Relaxed crystal structures

Li2RhSb (F-43m), relaxed in r2SCAN+rVV10:
{"group": "F-43m", "cell": {"a": 6.205}, "sites": [["Sb", "4a", 0, 0, 0], ["Rh", "4c", 0.25, 0.25, 0.25], ["Li", "4b", 0.5, 0.5, 0.5], ["Li", "4d", 0.75, 0.75, 0.75]]}

Mg2RhCuSb2 (I-42d), relaxed in r2SCAN+rVV10:
{"group": "I-42d", "cell": {"a": 6.169, "c": 12.336}, "sites": [["Cu", "4a", 0, 0, 0], ["Rh", "4b", 0, 0, 0.5], ["Sb", "8d", 0.2494, 0.25, 0.125], ["Mg", "8d", 0.7482, 0.25, 0.125]]}

Mg2RhAgSb2 (I-42d), relaxed in r2SCAN+rVV10:
{"group": "I-42d", "cell": {"a": 6.365, "c": 12.485}, "sites": [["Ag", "4a", 0, 0, 0], ["Rh", "4b", 0, 0, 0.5], ["Sb", "8d", 0.2689, 0.25, 0.125], ["Mg", "8d", 0.7399, 0.25, 0.125]]}

Mg9Ni4Cu5Sb9 (I-4m2), relaxed in r2SCAN+rVV10:
{"group": "I-4m2", "cell": {"a": 12.923, "c": 6.079}, "sites": [["Cu", "2a", 0, 0, 0], ["Cu", "8g", 0.3331, 0.3331, 0], ["Ni", "8i", 0.3338, 0, -0.0006], ["Sb", "2c", 0, 0.5, 0.25], ["Sb", "8i", 0.1701, 0, 0.7533], ["Sb", "8h", 0.3368, 0.8368, 0.25], ["Mg", "2d", 0, 0.5, 0.75], ["Mg", "8i", 0.1693, 0, 0.2477], ["Mg", "8h", 0.1642, 0.6642, 0.25]]}

Mg2RhAuSb2 (I-42d), relaxed in r2SCAN+rVV10:
{"group": "I-42d", "cell": {"a": 6.34, "c": 12.497}, "sites": [["Au", "4a", 0, 0, 0], ["Rh", "4b", 0, 0, 0.5], ["Sb", "8d", 0.2725, 0.25, 0.125], ["Mg", "8d", 0.7481, 0.25, 0.125]]}

RhZn6GaSb8 (P1), relaxed in r2SCAN+rVV10:
{"group": "P1", "cell": {"a": 6.255, "b": 7.607, "c": 7.997, "alpha": 87.04, "beta": 89.83, "gamma": 89.92}, "sites": [["Rh", "1a", 0.464, 0.102, 0.877], ["Ga", "1a", 0.5182, 0.9138, 0.1283], ["Zn", "1a", 0.051, 0.8954, 0.3653], ["Zn", "1a", 0.532, 0.585, 0.6467], ["Zn", "1a", 0.9395, 0.3973, 0.1615], ["Zn", "1a", 0.9774, 0.0954, 0.6144], ["Zn", "1a", 0.451, 0.3955, 0.3934], ["Zn", "1a", 0.0065, 0.6038, 0.8932], ["Sb", "1a", 0.1296, 0.1032, 0.0872], ["Sb", "1a", 0.3545, 0.9003, 0.6325], ["Sb", "1a", 0.8532, 0.5864, 0.4172], ["Sb", "1a", 0.62, 0.408, 0.9341], ["Sb", "1a", 0.8349, 0.9272, 0.8874], ["Sb", "1a", 0.6325, 0.0811, 0.4023], ["Sb", "1a", 0.1395, 0.4077, 0.643], ["Sb", "1a", 0.3327, 0.5963, 0.1309]]}

RhCuZn2Sb2 (I-42d), relaxed in r2SCAN+rVV10:
{"group": "I-42d", "cell": {"a": 6.022, "c": 12.083}, "sites": [["Cu", "4a", 0, 0, 0], ["Rh", "4b", 0, 0, 0.5], ["Sb", "8d", 0.245, 0.25, 0.125], ["Zn", "8d", 0.7505, 0.25, 0.125]]}

LaZnSbO (P4/nmm), relaxed in r2SCAN+rVV10:
{"group": "P4/nmm", "origin": 2, "cell": {"a": 4.212, "c": 9.51}, "sites": [["La", "2c", 0.25, 0.25, 0.1216], ["Zn", "2b", 0.75, 0.25, 0.5], ["Sb", "2c", 0.25, 0.25, 0.6788], ["O", "2a", 0.75, 0.25, 0]]}

Mg4Rh2AgAuSb4 (I-4), relaxed in r2SCAN+rVV10:
{"group": "I-4", "cell": {"a": 6.35, "c": 12.507}, "sites": [["Ag", "2a", 0, 0, 0], ["Au", "2c", 0, 0.5, 0.25], ["Rh", "2b", 0, 0, 0.5], ["Rh", "2d", 0, 0.5, 0.75], ["Sb", "8g", 0.2708, 0.2482, 0.1241], ["Mg", "8g", 0.7438, 0.254, 0.127]]}

Mg4Rh2CuAgSb4 (Pc), relaxed in r2SCAN+rVV10:
{"group": "Pc", "cell": {"a": 7.645, "b": 8.846, "c": 7.641, "beta": 109.34}, "sites": [["Ag", "2a", 0, 0.1259, 0.5], ["Rh", "2a", 0.5006, 0.1273, 0.0015], ["Sb", "2a", 0.1341, 0.1357, 0.886], ["Sb", "2a", 0.6112, 0.1255, 0.3726], ["Mg", "2a", 0.868, 0.1326, 0.1187], ["Mg", "2a", 0.3842, 0.1244, 0.6301], ["Cu", "2a", 0.4986, 0.3757, 0.4998], ["Rh", "2a", -0.0005, 0.3781, -0.0002], ["Sb", "2a", 0.13, 0.3842, 0.3695], ["Sb", "2a", 0.6249, 0.3761, 0.8744], ["Mg", "2a", 0.3768, 0.3766, 0.1252], ["Mg", "2a", 0.87, 0.3799, 0.627]]}

Mg2RhAgSb2 (P21/m), relaxed in r2SCAN+rVV10:
{"group": "P2_1/m", "cell": {"a": 7.234, "b": 4.373, "c": 7.936, "beta": 78.08}, "sites": [["Rh", "2e", 0.1892, 0.25, 0.0723], ["Ag", "2e", 0.6186, 0.25, 0.4586], ["Sb", "2e", 0.7971, 0.25, 0.1139], ["Sb", "2e", 0.2386, 0.25, 0.3903], ["Mg", "2e", 0.0018, 0.25, 0.7349], ["Mg", "2e", 0.5455, 0.25, 0.8476]]}

Mg2RhAgSb2 (P-4m2), relaxed in r2SCAN+rVV10:
{"group": "P-4m2", "cell": {"a": 4.433, "c": 6.453}, "sites": [["Rh", "1a", 0, 0, 0], ["Ag", "1c", 0.5, 0.5, 0.5], ["Sb", "2g", 0, 0.5, 0.2308], ["Mg", "2g", 0, 0.5, 0.7609]]}

Mg2RhAgSb2 (P-42m), relaxed in r2SCAN+rVV10:
{"group": "P-42m", "cell": {"a": 6.304, "c": 6.208}, "sites": [["Mg", "4n", 0.2691, 0.2691, 0.2617], ["Rh", "2e", 0.5, 0, 0], ["Ag", "1a", 0, 0, 0], ["Ag", "1c", 0, 0, 0.5], ["Sb", "4n", 0.2676, 0.2676, 0.75]]}
